Relaxed structures: amorphous Si0.8La0.2O1.38N0.35 on 4H-SiC

The learned potential PET-MAD made the insulator by melting and quenching. DFT then relaxed each cell, the stacks only partly.

A periodic stack with two interfaces, and hydrogen caps where the channel is cut (C120H24La8N16O64Si152), relaxed in r2SCAN:
384
Lattice="9.2284 5.328 0 -9.2284 5.328 0 0 0 47.1445" pbc="T T T"
Si -1.538 2.662 0.015
Si 3.087 5.342 0.048
Si -1.548 7.999 0.044
Si -4.616 2.672 0.052
Si -6.158 5.346 0.065
Si 6.14 5.348 0.051
Si 1.511 8.016 0.07
C -1.555 4.468 0.533
C 3.052 1.792 0.647
C -4.617 4.441 0.639
C 4.609 4.445 0.648
C -7.709 4.466 0.606
C 1.536 4.462 0.573
C 7.693 4.466 0.578
C -3.086 7.122 0.625
C 3.058 7.124 0.636
C -3.076 1.798 0.659
C -0.006 1.799 0.663
C -0.008 7.118 0.69
Si -3.073 1.78 2.533
Si 0.003 1.777 2.522
Si 3.068 1.781 2.514
Si -7.696 4.449 2.519
Si -4.61 4.439 2.525
Si -1.543 4.447 2.488
Si 1.539 4.441 2.499
Si 4.613 4.433 2.525
Si 7.692 4.447 2.506
Si -3.079 7.105 2.51
Si -0.001 7.101 2.545
Si 3.071 7.106 2.532
C -1.538 0.888 3.142
C 1.538 0.888 3.142
C -6.152 3.552 3.142
C -3.076 3.552 3.142
C 0 3.552 3.142
C 3.076 3.552 3.142
C 6.152 3.552 3.142
C -4.614 6.216 3.142
C -1.538 6.216 3.142
C 1.538 6.216 3.142
C 4.614 6.216 3.142
C 0 8.88 3.142
Si -1.538 0.888 5.036
Si 1.538 0.888 5.036
Si -6.152 3.552 5.036
Si -3.076 3.552 5.036
Si 0 3.552 5.036
Si 3.076 3.552 5.036
Si 6.152 3.552 5.036
Si -4.614 6.216 5.036
Si -1.538 6.216 5.036
Si 1.538 6.216 5.036
Si 4.614 6.216 5.036
Si 0 8.88 5.036
C -3.076 1.776 5.666
C 0 1.776 5.666
C 3.076 1.776 5.666
C -7.69 4.44 5.666
C -4.614 4.44 5.666
C -1.538 4.44 5.666
C 1.538 4.44 5.666
C 4.614 4.44 5.666
C 7.69 4.44 5.666
C -3.076 7.104 5.666
C 0 7.104 5.666
C 3.076 7.104 5.666
Si -3.076 1.776 7.554
Si 0 1.776 7.554
Si 3.076 1.776 7.554
Si -7.69 4.44 7.554
Si -4.614 4.44 7.554
Si -1.538 4.44 7.554
Si 1.538 4.44 7.554
Si 4.614 4.44 7.554
Si 7.69 4.44 7.554
Si -3.076 7.104 7.554
Si 0 7.104 7.554
Si 3.076 7.104 7.554
C 0 0 8.178
C -4.614 2.664 8.178
C -1.538 2.664 8.178
C 1.538 2.664 8.178
C 4.614 2.664 8.178
C -6.152 5.328 8.178
C -3.076 5.328 8.178
C 0 5.328 8.178
C 3.076 5.328 8.178
C 6.152 5.328 8.178
C -1.538 7.992 8.178
C 1.538 7.992 8.178
Si 0 0 10.071
Si -4.614 2.664 10.071
Si -1.538 2.664 10.071
Si 1.538 2.664 10.071
Si 4.614 2.664 10.071
Si -6.152 5.328 10.071
Si -3.076 5.328 10.071
Si 0 5.328 10.071
Si 3.076 5.328 10.071
Si 6.152 5.328 10.071
Si -1.538 7.992 10.071
Si 1.538 7.992 10.071
C -3.076 1.776 10.702
C 0 1.776 10.702
C 3.076 1.776 10.702
C -7.69 4.44 10.702
C -4.614 4.44 10.702
C -1.538 4.44 10.702
C 1.538 4.44 10.702
C 4.614 4.44 10.702
C 7.69 4.44 10.702
C -3.076 7.104 10.702
C 0 7.104 10.702
C 3.076 7.104 10.702
H -3.076 1.776 11.772
H 0 1.776 11.772
H 3.076 1.776 11.772
H -7.69 4.44 11.772
H -4.614 4.44 11.772
H -1.538 4.44 11.772
H 1.538 4.44 11.772
H 4.614 4.44 11.772
H 7.69 4.44 11.772
H -3.076 7.104 11.772
H 0 7.104 11.772
H 3.076 7.104 11.772
H -3.076 1.776 15.632
H 0 1.776 15.632
H 3.076 1.776 15.632
H -7.69 4.44 15.632
H -4.614 4.44 15.632
H -1.538 4.44 15.632
H 1.538 4.44 15.632
H 4.614 4.44 15.632
H 7.69 4.44 15.632
H -3.076 7.104 15.632
H 0 7.104 15.632
H 3.076 7.104 15.632
C -3.076 1.776 16.702
C 0 1.776 16.702
C 3.076 1.776 16.702
C -7.69 4.44 16.702
C -4.614 4.44 16.702
C -1.538 4.44 16.702
C 1.538 4.44 16.702
C 4.614 4.44 16.702
C 7.69 4.44 16.702
C -3.076 7.104 16.702
C 0 7.104 16.702
C 3.076 7.104 16.702
Si 0 0 17.333
Si -4.614 2.664 17.333
Si -1.538 2.664 17.333
Si 1.538 2.664 17.333
Si 4.614 2.664 17.333
Si -6.152 5.328 17.333
Si -3.076 5.328 17.333
Si 0 5.328 17.333
Si 3.076 5.328 17.333
Si 6.152 5.328 17.333
Si -1.538 7.992 17.333
Si 1.538 7.992 17.333
C 0 0 19.227
C -4.614 2.664 19.227
C -1.538 2.664 19.227
C 1.538 2.664 19.227
C 4.614 2.664 19.227
C -6.152 5.328 19.227
C -3.076 5.328 19.227
C 0 5.328 19.227
C 3.076 5.328 19.227
C 6.152 5.328 19.227
C -1.538 7.992 19.227
C 1.538 7.992 19.227
Si -3.076 1.776 19.85
Si 0 1.776 19.85
Si 3.076 1.776 19.85
Si -7.69 4.44 19.85
Si -4.614 4.44 19.85
Si -1.538 4.44 19.85
Si 1.538 4.44 19.85
Si 4.614 4.44 19.85
Si 7.69 4.44 19.85
Si -3.076 7.104 19.85
Si 0 7.104 19.85
Si 3.076 7.104 19.85
C -3.076 1.776 21.738
C 0 1.776 21.738
C 3.076 1.776 21.738
C -7.69 4.44 21.738
C -4.614 4.44 21.738
C -1.538 4.44 21.738
C 1.538 4.44 21.738
C 4.614 4.44 21.738
C 7.69 4.44 21.738
C -3.076 7.104 21.738
C 0 7.104 21.738
C 3.076 7.104 21.738
Si -1.538 0.888 22.369
Si 1.538 0.888 22.369
Si -6.152 3.552 22.369
Si -3.076 3.552 22.369
Si 0 3.552 22.369
Si 3.076 3.552 22.369
Si 6.152 3.552 22.369
Si -4.614 6.216 22.369
Si -1.538 6.216 22.369
Si 1.538 6.216 22.369
Si 4.614 6.216 22.369
Si 0 8.88 22.369
C -1.538 0.888 24.262
C 1.538 0.888 24.262
C -6.152 3.552 24.262
C -3.076 3.552 24.262
C 0 3.552 24.262
C 3.076 3.552 24.262
C 6.152 3.552 24.262
C -4.614 6.216 24.262
C -1.538 6.216 24.262
C 1.538 6.216 24.262
C 4.614 6.216 24.262
C 0 8.88 24.262
Si -3.068 1.775 24.897
Si 0.003 1.768 24.903
Si -7.691 4.441 24.909
Si -4.607 4.439 24.91
Si -1.549 4.431 24.894
Si 1.552 4.436 24.855
Si 4.616 4.432 24.89
Si 7.684 4.437 24.914
Si -6.146 7.092 24.925
Si -3.078 7.102 24.884
Si -0.001 7.096 24.854
Si 3.069 7.109 24.886
C 1.578 4.42 26.707
C 4.615 4.42 26.749
C -3.072 7.092 26.741
C -0.004 7.065 26.715
C 0.017 1.751 26.791
C -4.589 4.427 26.818
C -1.552 4.41 26.782
C -6.129 7.054 26.849
C 3.05 7.119 26.764
C 6.173 7.089 26.78
C 1.527 9.75 26.81
C -1.545 9.743 26.853
Si 0.023 5.282 27.256
Si 3.096 5.327 27.344
Si -1.533 7.927 27.331
Si 1.582 2.649 27.355
Si -3.06 5.348 27.442
Si 6.116 5.315 27.422
Si 1.484 7.967 27.388
Si 4.62 7.973 27.374
Si -1.522 2.627 27.454
Si -6.141 5.252 27.474
Si -4.588 7.991 27.494
Si 0 10.641 27.463
O 0.128 5.113 28.881
O 1.521 2.862 28.999
O 3.262 5.469 28.97
O -1.47 7.641 29.028
O 4.611 7.782 28.998
O 1.139 7.949 29.005
O -6.111 4.953 29.077
O 5.913 5.507 29.051
O -3.02 5.588 29.08
O -0.072 10.612 29.094
N -1.218 2.715 29.168
N -4.391 7.996 29.155
Si 0.202 3.645 29.526
Si 4.558 6.272 29.646
Si -3.133 7.106 29.768
Si -0.053 7.646 30.07
Si -6.301 4.58 30.644
Si 0.031 10.439 30.725
Si -1.334 2.377 30.85
O 0.11 6.345 30.963
O 0.005 3.485 31.144
O -7.643 5.355 31.1
O 2.772 8.354 31.117
N -0.434 8.861 31.191
N 4.43 6.155 31.275
N -2.918 7.515 31.347
O -2.617 3.039 31.509
O -5.056 5.187 31.49
N -0.908 0.915 31.566
La 4.537 3.79 31.78
Si 3.51 7.261 32.144
Si -1.779 8.374 32.245
La 0.286 5.345 32.825
N 6.79 4.413 32.976
Si -4.765 4.676 33.017
N -4.736 2.961 33.143
Si -3.004 3.027 33.11
Si 7.758 5.785 33.212
N 2.416 6.395 33.153
O 3.146 2.87 33.408
O -1.407 7.132 33.378
N -3.083 4.774 33.487
N -1.95 1.981 33.916
O -5.773 5.524 33.956
O 9.134 5.31 34.163
Si -2.575 6.221 34.267
Si -5.524 7.084 34.394
O -3.883 7.186 34.472
O 1.855 8.63 34.551
Si 2.165 7.027 34.675
Si 0.678 9.573 35.109
O 0.736 6.352 35.177
N -1.716 5.794 35.63
O -0.426 8.577 35.821
O 2.999 1.832 35.865
La -1.066 3.037 36.006
O 3.086 6.569 35.953
Si -0.567 6.933 36.046
O -7.883 5.021 36.406
Si -7.171 6.43 36.944
O -2.067 1.556 37.068
O 3.937 4.388 37.244
O -2.625 9.071 37.234
O 0.74 1.931 37.32
Si 2.965 5.675 37.292
O 1.487 5.058 37.682
O -0.344 6.829 37.676
La 8.218 5.194 37.831
Si 5.262 3.876 38.027
O -6.151 5.986 38.192
O -1.141 4.313 38.432
Si 0.102 5.491 38.453
O 3.531 6.693 38.472
O -3.607 5.127 38.812
O -4.309 7.797 38.793
Si -4.78 6.268 39.008
O 5.563 5.146 39.123
O -3.283 2.53 39.338
Si -2.524 4.038 39.367
Si 4.867 6.601 39.356
O 0.421 5.804 39.981
O 8.214 5.824 40.307
O -1.554 8.443 40.546
O -5.025 6.131 40.632
O -2.024 4.077 40.92
O 4.463 6.572 40.956
Si -0.781 9.805 41.205
O 0.76 9.646 41.547
O 4.88 3.114 41.842
Si -2.659 8.52 41.824
La -2.211 1.633 41.922
La -0.379 5.642 41.916
Si -4.387 6.74 41.969
O -2.707 6.818 42.165
Si 3.473 6.525 42.264
O 2.359 5.367 42.398
N 7.249 4.585 42.476
O 3.066 7.999 42.67
O -0.238 1.942 43.238
N -5.269 6.213 43.276
La -7.358 4.326 43.434
O 4.699 6.113 43.376
O 0.08 7.391 43.368
La 2.987 3.462 43.786
Si -0.05 1.89 44.831
Si -4.753 6.245 44.88
Si -0.024 7.225 44.929
Si 4.67 6.248 44.973
O 0.05 0.296 45.447
N 1.349 2.681 45.374
N -4.753 7.853 45.427
O -1.425 2.517 45.522
O 3.315 5.429 45.508
O -3.4 5.457 45.459
O 0.034 5.666 45.476
O 4.598 7.769 45.541
O -6.02 5.338 45.563
O 5.965 5.479 45.558
O -1.355 7.918 45.559
O 1.316 8.013 45.552
Si -0.002 0.062 47.109
Si 1.522 2.671 47.079
Si 4.588 2.673 47.112
Si -3.12 5.364 47.098
Si 0.001 5.373 47.124

A periodic stack with two interfaces, and hydrogen caps where the channel is cut (C120H24La8N16O64Si152), relaxed in r2SCAN:
384
Lattice="9.2284 5.328 0 -9.2284 5.328 0 0 0 46.1195" pbc="T T T"
Si -1.548 2.629 0.043
Si 4.56 2.659 0
Si -1.566 7.94 0.047
Si 1.472 2.631 0.079
Si -3.093 5.291 0.13
Si -0.023 5.296 0.083
Si 3.028 5.315 0.135
C 1.543 9.758 0.489
C 3.043 1.768 0.618
C -4.649 4.418 0.577
C 4.587 4.429 0.622
C -3.119 7.092 0.643
C 6.136 7.065 0.594
C -1.548 9.724 0.577
C -0.035 1.737 0.702
C -1.551 4.41 0.683
C 1.501 4.41 0.685
C -0.015 7.09 0.659
C 3.057 7.099 0.658
Si -7.685 4.441 2.448
Si -0.007 1.763 2.537
Si -4.629 4.435 2.489
Si -1.535 4.43 2.547
Si 1.528 4.432 2.55
Si 4.612 4.438 2.513
Si -6.159 7.096 2.501
Si -3.087 7.107 2.528
Si 0 7.107 2.53
Si 3.075 7.11 2.525
Si 6.15 7.093 2.492
Si -1.535 9.762 2.487
C -1.538 0.888 3.142
C 1.538 0.888 3.142
C -6.152 3.552 3.142
C -3.076 3.552 3.142
C 0 3.552 3.142
C 3.076 3.552 3.142
C 6.152 3.552 3.142
C -4.614 6.216 3.142
C -1.538 6.216 3.142
C 1.538 6.216 3.142
C 4.614 6.216 3.142
C 0 8.88 3.142
Si -1.538 0.888 5.036
Si 1.538 0.888 5.036
Si -6.152 3.552 5.036
Si -3.076 3.552 5.036
Si 0 3.552 5.036
Si 3.076 3.552 5.036
Si 6.152 3.552 5.036
Si -4.614 6.216 5.036
Si -1.538 6.216 5.036
Si 1.538 6.216 5.036
Si 4.614 6.216 5.036
Si 0 8.88 5.036
C -3.076 1.776 5.666
C 0 1.776 5.666
C 3.076 1.776 5.666
C -7.69 4.44 5.666
C -4.614 4.44 5.666
C -1.538 4.44 5.666
C 1.538 4.44 5.666
C 4.614 4.44 5.666
C 7.69 4.44 5.666
C -3.076 7.104 5.666
C 0 7.104 5.666
C 3.076 7.104 5.666
Si -3.076 1.776 7.554
Si 0 1.776 7.554
Si 3.076 1.776 7.554
Si -7.69 4.44 7.554
Si -4.614 4.44 7.554
Si -1.538 4.44 7.554
Si 1.538 4.44 7.554
Si 4.614 4.44 7.554
Si 7.69 4.44 7.554
Si -3.076 7.104 7.554
Si 0 7.104 7.554
Si 3.076 7.104 7.554
C 0 0 8.178
C -4.614 2.664 8.178
C -1.538 2.664 8.178
C 1.538 2.664 8.178
C 4.614 2.664 8.178
C -6.152 5.328 8.178
C -3.076 5.328 8.178
C 0 5.328 8.178
C 3.076 5.328 8.178
C 6.152 5.328 8.178
C -1.538 7.992 8.178
C 1.538 7.992 8.178
Si 0 0 10.071
Si -4.614 2.664 10.071
Si -1.538 2.664 10.071
Si 1.538 2.664 10.071
Si 4.614 2.664 10.071
Si -6.152 5.328 10.071
Si -3.076 5.328 10.071
Si 0 5.328 10.071
Si 3.076 5.328 10.071
Si 6.152 5.328 10.071
Si -1.538 7.992 10.071
Si 1.538 7.992 10.071
C -3.076 1.776 10.702
C 0 1.776 10.702
C 3.076 1.776 10.702
C -7.69 4.44 10.702
C -4.614 4.44 10.702
C -1.538 4.44 10.702
C 1.538 4.44 10.702
C 4.614 4.44 10.702
C 7.69 4.44 10.702
C -3.076 7.104 10.702
C 0 7.104 10.702
C 3.076 7.104 10.702
H -3.076 1.776 11.772
H 0 1.776 11.772
H 3.076 1.776 11.772
H -7.69 4.44 11.772
H -4.614 4.44 11.772
H -1.538 4.44 11.772
H 1.538 4.44 11.772
H 4.614 4.44 11.772
H 7.69 4.44 11.772
H -3.076 7.104 11.772
H 0 7.104 11.772
H 3.076 7.104 11.772
H -3.076 1.776 15.632
H 0 1.776 15.632
H 3.076 1.776 15.632
H -7.69 4.44 15.632
H -4.614 4.44 15.632
H -1.538 4.44 15.632
H 1.538 4.44 15.632
H 4.614 4.44 15.632
H 7.69 4.44 15.632
H -3.076 7.104 15.632
H 0 7.104 15.632
H 3.076 7.104 15.632
C -3.076 1.776 16.702
C 0 1.776 16.702
C 3.076 1.776 16.702
C -7.69 4.44 16.702
C -4.614 4.44 16.702
C -1.538 4.44 16.702
C 1.538 4.44 16.702
C 4.614 4.44 16.702
C 7.69 4.44 16.702
C -3.076 7.104 16.702
C 0 7.104 16.702
C 3.076 7.104 16.702
Si 0 0 17.333
Si -4.614 2.664 17.333
Si -1.538 2.664 17.333
Si 1.538 2.664 17.333
Si 4.614 2.664 17.333
Si -6.152 5.328 17.333
Si -3.076 5.328 17.333
Si 0 5.328 17.333
Si 3.076 5.328 17.333
Si 6.152 5.328 17.333
Si -1.538 7.992 17.333
Si 1.538 7.992 17.333
C 0 0 19.227
C -4.614 2.664 19.227
C -1.538 2.664 19.227
C 1.538 2.664 19.227
C 4.614 2.664 19.227
C -6.152 5.328 19.227
C -3.076 5.328 19.227
C 0 5.328 19.227
C 3.076 5.328 19.227
C 6.152 5.328 19.227
C -1.538 7.992 19.227
C 1.538 7.992 19.227
Si -3.076 1.776 19.85
Si 0 1.776 19.85
Si 3.076 1.776 19.85
Si -7.69 4.44 19.85
Si -4.614 4.44 19.85
Si -1.538 4.44 19.85
Si 1.538 4.44 19.85
Si 4.614 4.44 19.85
Si 7.69 4.44 19.85
Si -3.076 7.104 19.85
Si 0 7.104 19.85
Si 3.076 7.104 19.85
C -3.076 1.776 21.738
C 0 1.776 21.738
C 3.076 1.776 21.738
C -7.69 4.44 21.738
C -4.614 4.44 21.738
C -1.538 4.44 21.738
C 1.538 4.44 21.738
C 4.614 4.44 21.738
C 7.69 4.44 21.738
C -3.076 7.104 21.738
C 0 7.104 21.738
C 3.076 7.104 21.738
Si -1.538 0.888 22.369
Si 1.538 0.888 22.369
Si -6.152 3.552 22.369
Si -3.076 3.552 22.369
Si 0 3.552 22.369
Si 3.076 3.552 22.369
Si 6.152 3.552 22.369
Si -4.614 6.216 22.369
Si -1.538 6.216 22.369
Si 1.538 6.216 22.369
Si 4.614 6.216 22.369
Si 0 8.88 22.369
C -1.538 0.888 24.262
C 1.538 0.888 24.262
C -6.152 3.552 24.262
C -3.076 3.552 24.262
C 0 3.552 24.262
C 3.076 3.552 24.262
C 6.152 3.552 24.262
C -4.614 6.216 24.262
C -1.538 6.216 24.262
C 1.538 6.216 24.262
C 4.614 6.216 24.262
C 0 8.88 24.262
Si 0.005 1.776 24.858
Si 3.076 1.78 24.905
Si -7.681 4.441 24.865
Si -4.619 4.441 24.897
Si -1.539 4.449 24.86
Si 1.55 4.449 24.9
Si 4.603 4.454 24.932
Si -3.074 7.109 24.851
Si 0.011 7.105 24.905
Si 3.089 7.106 24.903
Si 6.157 7.099 24.877
Si -1.538 9.765 24.879
C 0.025 1.787 26.716
C -7.656 4.465 26.722
C -1.54 4.479 26.722
C -3.066 7.133 26.69
C -3.04 1.772 26.751
C 3.088 1.808 26.837
C -4.612 4.464 26.823
C 1.565 4.481 26.791
C 0.051 7.121 26.837
C 3.135 7.144 26.802
C -1.516 9.761 26.762
C 4.591 4.493 26.887
Si -1.501 2.696 27.291
Si -9.201 5.338 27.31
Si -3.067 5.376 27.332
Si -4.532 2.686 27.415
Si 1.527 2.701 27.391
Si 4.647 2.698 27.39
Si 0.001 5.325 27.389
Si 6.202 5.317 27.441
Si -6.157 5.363 27.428
Si -1.523 7.987 27.352
Si 1.621 8.046 27.414
Si 3.029 5.432 27.547
O -9.011 5.235 28.931
N -1.46 2.75 29.018
O 1.274 2.796 29.006
O -0.065 5.067 29.009
O -3.13 5.603 28.977
O -1.7 7.841 28.982
O -4.345 7.946 29.009
O -4.184 2.675 29.069
O -6.352 5.354 29.113
N 6.364 5.515 29.131
N 1.85 8.272 29.128
O 2.761 5.785 29.189
Si -2.795 1.875 29.605
Si -0.049 3.541 29.642
Si -3.038 7.164 29.626
Si -7.716 4.569 29.656
Si 2.342 7.019 30.253
Si 6.63 5.067 30.811
O -1.355 9.402 31.114
O 0.085 3.575 31.204
N 6.521 6.821 31.224
O -3.179 6.927 31.165
O 1.147 9.943 31.228
La -4.119 4.88 31.284
N 1.092 7.356 31.471
N 3.579 7.075 31.632
O 5.34 4.794 31.811
Si 0.039 8.789 31.791
O -2.258 4.256 32.11
Si 5.141 6.42 32.193
Si -0.811 3.779 32.565
O -5.924 5.79 32.687
Si 2.264 7.398 32.749
O 2.234 3.823 32.882
O -0.23 8.622 33.347
N -0.638 2.305 33.396
O -0.096 5.025 33.414
O 2.443 8.792 33.584
N 5.62 6.902 33.767
La 1.674 1.947 33.864
O -4.305 4.175 33.891
Si -5.815 4.717 33.856
Si 1.482 4.812 33.89
O 2.055 6.337 33.951
Si -1.892 1.755 34.339
Si -3.974 2.856 34.84
O 7.728 5.716 35.11
O -6.071 5.55 35.225
La -0.646 7.422 35.241
O 1.535 4.058 35.309
N -2.415 2.992 35.467
O 4.014 8.06 35.832
O -2.4 8.673 35.801
Si 6.994 4.858 36.3
O -0.986 5.281 36.383
O 1.389 1.189 36.587
O 1.619 7.405 36.64
Si -1.681 3.858 36.73
Si -6.381 5.766 36.809
O 5.767 5.724 36.922
Si 3.02 8.064 37.125
O -0.45 2.893 37.36
O 8.15 4.81 37.441
O -6.395 4.335 37.52
La 1.305 5.181 37.495
O -5.48 6.888 37.532
Si 0.676 1.888 37.885
O -2.757 4.008 37.924
N 3.639 4.421 37.86
Si 4.681 5.687 38.166
N 3.861 7.244 38.414
Si 3.46 2.903 38.461
O 1.753 2.874 38.653
O 0.332 8.587 38.909
Si -0.383 10.003 38.87
O 0.54 0.703 38.953
Si -2.552 3.781 39.538
O 1.32 6.129 39.543
O 5.457 5.463 39.581
O -2.133 2.185 39.722
O 3.999 2.621 39.946
Si 3.872 7.975 40.045
O -4.165 3.875 40.08
O 7.884 4.926 40.143
Si 0.921 7.587 40.125
N -1.286 4.691 40.183
O -2.891 6.838 40.203
Si 6.722 6.093 40.394
O 2.335 8.464 40.386
Si -1.501 6.236 40.876
Si -4.074 7.553 41.033
N -0.348 7.44 41.227
La 1.029 3.796 41.273
O 4.299 7.237 41.404
O 5.715 3.466 41.867
O 6.613 6.044 41.975
O -4.695 6.471 42.129
O -0.022 2.13 42.295
O -2.017 5.82 42.423
O 1.825 5.755 42.365
O 2.847 2.928 42.522
La -1.311 9.519 42.713
La 4.428 5.264 42.773
La -4.385 4.101 42.86
Si -5.642 7.096 43.408
Si -0.076 1.835 43.866
Si -1.56 6.063 43.927
Si 1.458 6.115 43.865
N -5.928 5.6 44.212
N -0.123 0.206 44.336
O 6.091 5.089 44.444
N -0.044 5.436 44.426
O 1.494 7.664 44.44
O -1.382 2.646 44.528
O 4.481 2.692 44.475
O -1.602 7.646 44.471
O 4.57 7.897 44.458
O 1.248 2.583 44.578
O -2.852 5.295 44.604
O 2.759 5.382 44.624
Si -6.144 5.373 45.914
Si 6.136 5.276 46.044
Si 9.201 5.328 46.021
Si 4.597 7.947 46.083
Si 1.526 7.957 46.097
